Relaxed crystal structures

K2MoCl6 (P4/mnc), relaxed in r2SCAN+U+rVV10:
{"group": "P4/mnc", "cell": {"a": 6.65, "c": 10.552}, "sites": [["K", "4d", 0, 0.5, 0.25], ["Mo", "2a", 0, 0, 0], ["Cl", "4e", 0, 0, 0.2318], ["Cl", "8h", 0.195, 0.299, 0]]}

MnMoCl6 (R-3), relaxed in r2SCAN+U+rVV10:
{"group": "R-3", "cell": {"a": 6.108, "c": 16.753}, "sites": [["Mo", "3a", 0, 0, 0], ["Mn", "3b", 0, 0, 0.5], ["Cl", "18f", 0.3242, 0.0055, 0.082]]}

CrMoCl6 (R-3), relaxed in r2SCAN+U+rVV10:
{"group": "R-3", "cell": {"a": 5.986, "c": 16.493}, "sites": [["Mo", "3a", 0, 0, 0], ["Cr", "3b", 0, 0, 0.5], ["Cl", "18f", 0.337, -0.0062, 0.0851]]}

VMoCl6 (R-3), relaxed in r2SCAN+U+rVV10:
{"group": "R-3", "cell": {"a": 6.04, "c": 16.502}, "sites": [["Mo", "3a", 0, 0, 0], ["V", "3b", 0, 0, 0.5], ["Cl", "18f", 0.3353, -0.006, 0.0845]]}

CrMoCl6 (Fdd2), relaxed in r2SCAN+U+rVV10:
{"group": "Fdd2", "cell": {"a": 7.061, "b": 10.052, "c": 21.23}, "sites": [["Mo", "8a", 0, 0, 0.0833], ["Cr", "8a", 0, 0, 0.9167], ["Cl", "16b", 0.2326, 0.0007, 0.9966], ["Cl", "16b", 0.2496, 0.0154, 0.1641], ["Cl", "16b", 0.0094, 0.2451, 0.0893]]}

CrMoCl6 (Fdd2), relaxed in HSE06+D3:
{"group": "Fdd2", "cell": {"a": 6.968, "b": 9.991, "c": 21.108}, "sites": [["Mo", "8a", 0, 0, 0.0833], ["Cr", "8a", 0, 0, 0.9168], ["Cl", "16b", 0.2335, 0.0007, 0.9974], ["Cl", "16b", 0.2489, 0.0147, 0.1637], ["Cl", "16b", 0.0076, 0.2433, 0.0891]]}

VMoCl6 (Fdd2), relaxed in r2SCAN+U+rVV10:
{"group": "Fdd2", "cell": {"a": 7.074, "b": 10.109, "c": 21.352}, "sites": [["Mo", "8a", 0, 0, 0.0833], ["V", "8a", 0, 0, 0.9168], ["Cl", "16b", 0.2344, -0.0008, 0.9977], ["Cl", "16b", 0.248, 0.0133, 0.1643], ["Cl", "16b", 0.0084, 0.244, 0.0882]]}

K3Mo2Cl12 (P2), relaxed in r2SCAN+U+rVV10:
{"group": "P2", "cell": {"a": 6.729, "b": 10.243, "c": 6.679, "beta": 87.81}, "sites": [["Mo", "1a", 0, 0, 0], ["Mo", "1d", 0.5, 0.5102, 0.5], ["K", "1b", 0, 0.2319, 0.5], ["K", "1b", 0, 0.7765, 0.5], ["K", "1c", 0.5, 0.2242, 0], ["Cl", "1a", 0, 0.242, 0], ["Cl", "1a", 0, 0.7656, 0], ["Cl", "1d", 0.5, 0.2731, 0.5], ["Cl", "1d", 0.5, 0.7361, 0.5], ["Cl", "2e", 0.2468, 0.0043, 0.2443], ["Cl", "2e", 0.7495, 0.0048, 0.2582], ["Cl", "2e", 0.681, 0.5003, 0.2002], ["Cl", "2e", 0.7985, 0.506, 0.6755]]}

CrMoI2Cl4 (Fdd2), relaxed in r2SCAN+U+rVV10:
{"group": "Fdd2", "cell": {"a": 8.171, "b": 10.279, "c": 21.756}, "sites": [["Mo", "8a", 0, 0, 0.082], ["Cr", "8a", 0, 0, 0.9171], ["Cl", "16b", 0.2001, -0.008, 0.9959], ["I", "16b", 0.2565, -0.0158, 0.1663], ["Cl", "16b", 0.044, 0.2388, 0.09]]}

CrMoBr2Cl4 (Fdd2), relaxed in r2SCAN+U+rVV10:
{"group": "Fdd2", "cell": {"a": 7.396, "b": 10.221, "c": 21.437}, "sites": [["Mo", "8a", 0, 0, 0.0828], ["Cr", "8a", 0, 0, 0.9172], ["Cl", "16b", 0.2223, -0.003, 0.9966], ["Br", "16b", 0.2551, 0.0045, 0.166], ["Cl", "16b", 0.0209, 0.2414, 0.0899]]}

MoI3 (R-3), relaxed in r2SCAN+U+rVV10:
{"group": "R-3", "cell": {"a": 7.103, "c": 20.145}, "sites": [["Mo", "6c", 0, 0, 0.3338], ["I", "18f", 0.3213, 0.3349, 0.4139]]}

MoCl4 (P-31m), relaxed in r2SCAN+U+rVV10:
{"group": "P-31m", "cell": {"a": 12.193, "c": 5.861}, "sites": [["Mo", "6i", 0.1751, 0.8249, 0], ["Cl", "6k", 0.1708, 0, 0.2175], ["Cl", "6k", 0.6657, 0, 0.2359], ["Cl", "12l", 0.1672, 0.4887, 0.247]]}
